Relaxed surfaces of RbBF4 (Pnma)

Miller indices refer to the conventional cell with roughly a = 9.1 Å, b = 5.6 Å, c = 7.3 Å. A slab's termination, or an adsorbate's site, needn't be the most stable one. Unless it was free, the lattice is the bulk crystal's, which may come from another functional.

A (210) slab (12 B, 48 F and 12 Rb atoms), relaxed in r2SCAN:
72
Lattice="7.2435 0 0 0 14.2928 0 0 0 25.7521" pbc="T T F"
F 4.55 4.199 8.043
F 6.315 11.346 8.043
F 5.914 6.033 8.325
F 4.951 13.179 8.325
F 1.204 2.916 8.889
F 2.418 10.063 8.889
F 2.975 1.455 9.018
Rb 5.785 1.593 8.981
B 5.08 5.093 8.951
F 0.647 8.602 9.018
Rb 5.08 8.74 8.981
B 5.785 12.239 8.951
F 4.06 5.786 9.635
F 6.805 12.932 9.635
B 2.008 2.153 9.744
B 1.614 9.299 9.744
Rb 1.195 5.695 9.805
Rb 2.427 12.842 9.805
F 5.852 4.376 9.903
F 5.013 11.522 9.903
F 1.184 1.209 10.404
F 2.437 8.355 10.404
F 2.609 2.989 10.697
F 1.013 10.135 10.697
F 4.364 0.057 11.397
F 6.501 7.204 11.397
F 5.733 1.838 11.823
F 5.132 8.984 11.823
B 4.928 0.834 12.403
B 5.938 7.981 12.403
Rb 4.671 4.414 12.488
F 2.128 5.922 12.529
Rb 6.194 11.561 12.488
F 1.493 13.069 12.529
F 0.325 4.514 12.561
F 3.297 11.66 12.561
F 5.75 0.033 13.223
F 3.946 1.442 13.191
F 5.115 7.179 13.223
F 6.919 8.588 13.191
Rb 1.049 1.541 13.264
B 1.306 5.121 13.349
Rb 2.573 8.687 13.264
B 2.316 12.267 13.349
F 2.112 4.117 13.93
F 1.51 11.264 13.93
F 0.742 5.898 14.355
F 2.88 13.045 14.355
F 6.231 2.966 15.055
F 4.634 10.113 15.055
F 4.806 4.747 15.348
F 6.059 11.893 15.348
F 2.23 1.58 15.849
F 1.392 8.726 15.849
Rb 4.817 0.26 15.947
Rb 6.048 7.407 15.947
B 5.63 3.803 16.008
B 5.235 10.949 16.008
F 0.438 0.169 16.117
F 3.184 7.316 16.117
F 6.597 4.5 16.734
F 4.268 11.646 16.734
B 1.459 0.862 16.801
Rb 2.163 4.362 16.771
B 2.163 8.009 16.801
Rb 1.459 11.508 16.771
F 4.826 3.039 16.863
F 6.039 10.186 16.863
F 1.33 7.069 17.427
F 2.292 14.215 17.427
F 0.928 1.756 17.71
F 2.693 8.902 17.71

A (001) slab (8 B, 32 F and 8 Rb atoms), relaxed in r2SCAN:
48
Lattice="5.5135 0 0 0 9.0933 0 0 0 29.5174" pbc="T T F"
F 4.135 6.142 7.986
F 4.135 3.872 8.4
Rb 1.378 7.448 8.783
F 2.986 0.67 8.913
F 5.284 0.67 8.913
B 4.135 5.137 8.956
B 4.135 0.556 9.71
F 2.986 5.294 9.773
F 5.284 5.294 9.773
Rb 1.378 2.839 9.947
F 4.135 8.395 10.339
F 4.135 1.582 10.669
F 1.378 7.516 11.603
F 1.378 0.699 11.953
Rb 4.135 6.244 12.327
F 0.237 3.848 12.525
F 2.52 3.848 12.525
B 1.378 8.539 12.561
B 1.378 3.985 13.34
F 0.236 8.405 13.373
F 2.52 8.405 13.373
Rb 4.135 1.697 13.573
F 1.378 5.243 13.939
F 1.378 2.968 14.302
F 4.135 6.125 15.215
F 4.135 3.85 15.578
Rb 1.378 7.397 15.945
F 2.993 0.689 16.144
F 5.277 0.689 16.144
B 4.135 5.108 16.178
B 4.135 0.554 16.957
F 2.993 5.246 16.992
F 5.277 5.246 16.992
Rb 1.378 2.849 17.191
F 4.135 8.394 17.565
F 4.135 1.577 17.915
F 1.378 7.511 18.849
F 1.378 0.699 19.179
Rb 4.135 6.254 19.571
F 0.23 3.799 19.744
F 2.527 3.799 19.744
B 1.378 8.537 19.807
B 1.378 3.957 20.561
F 0.229 8.423 20.604
F 2.528 8.423 20.604
Rb 4.135 1.645 20.734
F 1.378 5.221 21.117
F 1.378 2.951 21.531

A (110) slab (12 B, 48 F and 12 Rb atoms), relaxed in r2SCAN:
72
Lattice="7.2435 0 0 0 10.6342 0 0 0 31.271" pbc="T T F"
F 5.892 0.392 8.071
F 4.594 9.155 8.387
B 5.091 10.32 8.953
F 4.043 0.487 9.438
Rb 1.174 0.498 9.482
F 1.311 8.274 9.549
Rb 5.878 7.097 10.05
F 5.905 9.944 10.079
F 5.104 4.321 10.231
F 3.082 6.986 10.246
F 6.678 2.66 10.517
B 2.075 7.867 10.647
B 5.962 3.677 11.133
F 2.617 8.986 11.293
F 1.225 7.181 11.549
F 6.851 4.631 11.67
F 2.217 1.719 11.89
Rb 2.541 4.577 11.882
F 5.176 3.148 12.186
Rb 4.74 0.291 12.409
F 0.404 0.452 12.473
F 5.781 8.245 12.684
B 1.394 1.304 12.964
F 4.423 6.428 12.989
F 0.848 2.426 13.582
B 5 7.534 13.615
F 2.196 0.6 13.884
F 4.021 8.386 14.136
Rb 1.138 8.52 14.105
F 1.441 5.627 14.32
Rb 6.102 4.209 14.719
F 5.838 7.095 14.659
F 3.205 4.271 14.855
F 5.023 1.533 15.015
F 6.442 10.381 15.215
B 2.233 5.136 15.378
B 5.855 0.81 15.893
F 2.82 6.199 16.056
F 1.402 4.413 16.256
F 6.827 1.675 16.416
Rb 2.48 1.737 16.552
F 2.216 9.485 16.612
F 5.063 0.319 16.951
F 0.4 8.195 17.135
Rb 4.76 8.06 17.166
F 5.818 5.346 17.387
F 4.47 3.521 17.689
B 1.379 9.046 17.656
B 5.016 4.643 18.307
F 0.801 10.153 18.282
F 2.159 8.336 18.587
F 4.025 5.494 18.798
Rb 1.118 5.655 18.862
F 1.554 2.798 19.085
Rb 6.163 1.37 19.389
F 5.839 4.227 19.381
F 3.23 1.315 19.601
F 4.847 9.399 19.722
F 6.239 7.595 19.978
B 2.341 2.269 20.138
B 5.696 8.714 20.624
F 3.057 3.286 20.754
F 1.483 1.625 21.04
F 6.703 9.595 21.025
F 2.284 6.636 21.192
Rb 2.256 9.484 21.221
F 4.932 8.306 21.722
Rb 4.795 5.448 21.789
F 0.421 5.46 21.833
B 1.47 6.261 22.318
F 0.972 7.425 22.884
F 2.271 5.554 23.2

A (211) slab (16 B, 64 F and 16 Rb atoms), relaxed in r2SCAN:
96
Lattice="9.1031 0 0 -2.4243 12.6364 0 0 0 28.7538" pbc="T T F"
F 4.59 12.188 7.999
F 2.637 6.923 8.419
F 0.069 0.056 8.618
F 6.093 6.406 8.767
Rb 3.435 9.589 9.014
B 5.401 12.627 9.028
F 3.32 4.843 9.147
F 3.821 1.448 9.239
B 2.54 5.976 9.432
F 7.44 1.254 9.502
Rb 1.184 2.657 9.535
F 1.204 5.547 9.579
F 1.679 11.82 9.57
F -1.259 7.6 9.663
B 6.532 7.138 9.844
Rb -1.125 10.412 9.985
F 5.704 8.271 10.065
F 5.322 11.679 10.091
B 3.791 0.404 10.17
Rb 5.612 3.582 10.178
F 2.963 6.558 10.647
F 2.472 0.316 10.693
F 6.496 6.327 11.007
F 1.213 9.248 11.092
F 4.672 0.691 11.218
F -0.717 3.766 11.374
F 2.665 3.371 11.879
F 3.291 9.81 11.859
Rb 0.123 6.507 12.032
B 1.948 9.598 12.236
F 0.004 1.792 12.284
B 8.321 2.929 12.507
F -1.942 11.173 12.566
F 6.981 2.536 12.69
F 4.497 4.438 12.742
F -1.466 8.943 12.727
Rb 4.466 12.291 12.744
F 1.436 10.752 12.822
Rb 4.615 7.336 12.885
B 3.168 4.047 12.989
F 1.904 8.536 13.154
F 2.399 5.175 13.292
B 7.148 10.047 13.425
Rb 2.314 0.495 13.545
F -0.341 3.624 13.632
F 5.819 9.815 13.819
F 3.16 3.181 14.105
F 6.938 6.258 14.207
F -1.174 10.327 14.547
F 5.028 0.767 14.648
F -0.056 6.77 14.935
F 8.529 0.324 15.122
Rb 5.874 3.453 15.209
B 7.718 6.537 15.329
F 3.365 11.41 15.462
F 3.859 8.049 15.6
B 2.595 12.537 15.765
F 4.328 5.832 15.932
Rb 1.148 9.248 15.869
Rb 1.298 4.293 16.01
F 7.23 7.641 16.027
F 1.266 12.146 16.012
F 1.207 1.412 16.064
B -0.133 1.019 16.247
F 7.705 5.411 16.188
F 8.184 2.156 16.47
B 3.816 6.987 16.518
Rb 5.641 10.078 16.722
F 5.523 0.577 16.874
F 2.473 6.774 16.895
F 8.905 0.182 17.38
F 3.516 3.258 17.535
F 4.551 7.337 17.661
F -0.732 10.257 17.746
F 5.716 3.632 18.061
F 2.801 10.027 18.107
Rb 2.576 0.366 18.576
B 4.397 3.544 18.583
F 0.441 4.905 18.663
F 0.06 8.313 18.689
Rb 6.888 6.172 18.768
B -0.768 9.446 18.91
F 7.023 8.985 19.091
Rb 7.004 1.291 19.218
F 4.084 4.765 19.184
F 4.559 11.037 19.175
F 0.748 2.694 19.252
B 3.224 10.609 19.322
F 4.367 2.501 19.515
F 2.443 11.741 19.607
B 0.362 3.957 19.726
Rb 2.329 6.996 19.74
F -0.329 10.179 19.987
F 8.119 3.892 20.136
F 3.127 9.662 20.335
F 1.173 4.396 20.755
